Relaxed crystal structures

Cu4WO5 (P4/nmm), relaxed in r2SCAN:
{"group": "P4/nmm", "origin": 2, "cell": {"a": 6.298, "c": 7.016}, "sites": [["Cu", "8i", 0.25, 0.5469, 0.1927], ["W", "2c", 0.25, 0.25, 0.7223], ["O", "2c", 0.25, 0.25, 0.4753], ["O", "8j", 0.0431, 0.0431, 0.7912]]}

Cu4WO5 (I-4), relaxed in r2SCAN:
{"group": "I-4", "cell": {"a": 7.981, "c": 4.436}, "sites": [["W", "2a", 0, 0, 0], ["O", "2d", 0, 0.5, 0.75], ["O", "8g", 0.0982, 0.1566, 0.2275], ["Cu", "8g", 0.0454, 0.3393, 0.4602]]}

Cu4WO5 (Cm), relaxed in r2SCAN:
{"group": "Cm", "cell": {"a": 5.503, "b": 5.485, "c": 8.615, "beta": 87.75}, "sites": [["W", "2a", 0.035, 0, 0], ["O", "4b", 0.2465, 0.248, -0.0004], ["O", "2a", -0.033, 0, 0.2195], ["O", "2a", -0.0023, 0, 0.7801], ["O", "2a", 0.4518, 0, 0.5005], ["Cu", "2a", 0.195, 0, 0.3694], ["Cu", "2a", 0.7149, 0, 0.3625], ["Cu", "4b", -0.033, 0.2396, 0.6346]]}

Cu4WO5 (C2/m), relaxed in r2SCAN:
{"group": "C2/m", "cell": {"a": 12.186, "b": 5.709, "c": 8.093, "beta": 113.3}, "sites": [["Cu", "4e", 0.25, 0.25, 0], ["Cu", "4g", 0, 0.2233, 0], ["Cu", "8j", 0.044, 0.2496, 0.6784], ["W", "4i", 0.2921, 0, 0.6708], ["O", "4f", 0.25, 0.25, 0.5], ["O", "4i", 0.1322, 0, 0.6614], ["O", "4i", 0.4511, 0, 0.6767], ["O", "8j", 0.161, 0.2668, 0.1385]]}

Cu4WO5 (P-42m), relaxed in r2SCAN:
{"group": "P-42m", "cell": {"a": 3.822, "c": 8.788}, "sites": [["W", "1a", 0, 0, 0], ["O", "2e", 0.5, 0, 0], ["O", "2g", 0, 0, 0.2194], ["O", "1b", 0.5, 0.5, 0.5], ["Cu", "4n", 0.2423, 0.2423, 0.3632]]}

Cu4WO5 (C2), relaxed in r2SCAN:
{"group": "I2", "cell": {"a": 15.87, "b": 3.893, "c": 8.414, "beta": 90.55}, "sites": [["W", "4c", 0.1197, 0.045, -0.0004], ["O", "2a", 0, -0.0015, 0], ["O", "4c", 0.1188, 0.5033, 0.0005], ["O", "4c", 0.2409, -0.0067, -0.0058], ["O", "4c", 0.1283, -0.0179, 0.2253], ["O", "4c", 0.1223, 0.0086, 0.7725], ["O", "2b", 0.5, -0.0237, 0], ["Cu", "4c", 0.0682, 0.2153, 0.3733], ["Cu", "4c", 0.0666, 0.7477, 0.6275], ["Cu", "4c", 0.1866, 0.7306, 0.3748], ["Cu", "4c", 0.1863, 0.238, 0.6248]]}

Cu4WO5 (Cm), relaxed in r2SCAN:
{"group": "Cm", "cell": {"a": 5.577, "b": 5.55, "c": 33.948, "beta": 89.47}, "sites": [["W", "2a", 0.04, 0, 0.055], ["W", "2a", -0.105, 0, 0.1638], ["W", "2a", -0.0961, 0, 0.9463], ["W", "2a", 0.0469, 0, 0.8374], ["O", "4b", 0.2422, 0.2439, 0.055], ["O", "4b", 0.1906, 0.2554, 0.164], ["O", "4b", 0.2016, 0.2561, 0.9463], ["O", "4b", 0.2513, 0.2447, 0.8371], ["O", "2a", -0.0281, 0, 0.0007], ["O", "2a", -0.0345, 0, 0.1094], ["O", "2a", -0.041, 0, 0.219], ["O", "2a", -0.0218, 0, 0.8919], ["O", "2a", -0.0113, 0, 0.782], ["O", "2a", 0.4529, 0, 0.2886], ["O", "2a", -0.0619, 0, 0.3596], ["O", "2a", 0.434, 0, 0.43], ["O", "2a", -0.0694, 0, 0.5009], ["O", "2a", 0.4267, 0, 0.5713], ["O", "2a", -0.0763, 0, 0.6421], ["O", "2a", 0.4202, 0, 0.7128], ["Cu", "2a", 0.2004, 0, 0.2544], ["Cu", "2a", 0.7213, 0, 0.2567], ["Cu", "4b", -0.056, 0.2493, 0.3239], ["Cu", "2a", 0.1857, 0, 0.3948], ["Cu", "2a", 0.686, 0, 0.3948], ["Cu", "4b", -0.0677, 0.25, 0.4654], ["Cu", "2a", 0.1786, 0, 0.5361], ["Cu", "2a", 0.6787, 0, 0.5361], ["Cu", "4b", -0.0749, 0.2499, 0.6067], ["Cu", "2a", 0.1711, 0, 0.6776], ["Cu", "2a", 0.6716, 0, 0.6774], ["Cu", "4b", -0.0551, 0.2387, 0.7457]]}

Cu4WO5 (P42/mnm), relaxed in r2SCAN:
{"group": "P4_2/mnm", "cell": {"a": 7.678, "c": 8.974}, "sites": [["W", "4f", 0.1385, 0.1385, 0], ["O", "4g", 0.1146, -0.1146, 0], ["O", "8i", 0.3878, 0.1348, 0], ["O", "8j", 0.1457, 0.1457, 0.2132], ["Cu", "16k", 0.5208, 0.2349, 0.1476]]}

Cu4WO5 (P42/mcm), relaxed in r2SCAN:
{"group": "P4_2/mcm", "cell": {"a": 3.821, "c": 17.583}, "sites": [["W", "2a", 0, 0, 0], ["O", "4f", 0, 0.5, 0], ["O", "4g", 0, 0, 0.1098], ["O", "2d", 0.5, 0.5, 0.25], ["Cu", "8o", 0.2423, 0.2423, 0.1816]]}

Cu4WO5 (P42nm), relaxed in r2SCAN:
{"group": "P4_2nm", "cell": {"a": 8.204, "c": 3.865}, "sites": [["W", "2a", 0, 0, 0.05], ["O", "2a", 0, 0, 0.5143], ["O", "8d", 0.2332, -0.001, 0.0039], ["Cu", "8d", 0.3826, 0.1203, 0.2459]]}

Cu4WO5 (I4), relaxed in r2SCAN:
{"group": "I4", "cell": {"a": 16.255, "c": 3.94}, "sites": [["W", "8c", 0.1169, 0.1164, 0.055], ["O", "8c", 0.1149, 0.1162, 0.5038], ["O", "8c", 0.1201, 0.0006, 0.0015], ["O", "8c", 0.2352, 0.1212, 0.037], ["O", "8c", 0.2328, -0.1248, -0.0364], ["O", "8c", 0.3665, 0.0049, 0.4703], ["Cu", "8c", 0.3102, 0.1916, 0.2396], ["Cu", "8c", 0.3056, 0.0694, 0.7551], ["Cu", "8c", 0.3055, -0.0638, 0.2029], ["Cu", "8c", 0.4358, 0.0694, 0.2219]]}

Cu4WO5 (Pma2), relaxed in r2SCAN:
{"group": "Pma2", "cell": {"a": 17.249, "b": 3.878, "c": 3.881}, "sites": [["Cu", "4d", 0.0671, 0.2422, 0], ["Cu", "4d", 0.0669, 0.7212, 0.4786], ["W", "2c", 0.25, 0.4001, 0.3222], ["O", "2a", 0, 0, 0.7217], ["O", "2c", 0.25, 0.4361, 0.7823], ["O", "2c", 0.25, 0.9393, 0.2857], ["O", "4d", 0.14, 0.4472, 0.274]]}

Cu4WO5 (Cmc21), relaxed in r2SCAN:
{"group": "Cmc2_1", "cell": {"a": 5.521, "b": 5.546, "c": 34.146}, "sites": [["Cu", "4a", 0, 0.1966, 0], ["Cu", "4a", 0, 0.2219, 0.1388], ["Cu", "4a", 0, 0.2832, 0.4979], ["Cu", "4a", 0, 0.2775, 0.6386], ["Cu", "8b", 0.2391, 0.001, 0.7072], ["Cu", "8b", 0.2494, 0.031, 0.5676], ["W", "4a", 0, 0.0244, 0.9074], ["W", "4a", 0, 0.102, 0.2987], ["O", "4a", 0, 0.0275, 0.6033], ["O", "4a", 0, 0.0395, 0.4624], ["O", "4a", 0, 0.0396, 0.3531], ["O", "4a", 0, 0.0442, 0.2435], ["O", "4a", 0, 0.4627, 0.0322], ["O", "4a", 0, 0.473, 0.1741], ["O", "8b", 0.2459, 0.2309, 0.9075], ["O", "8b", 0.246, 0.3084, 0.2984]]}
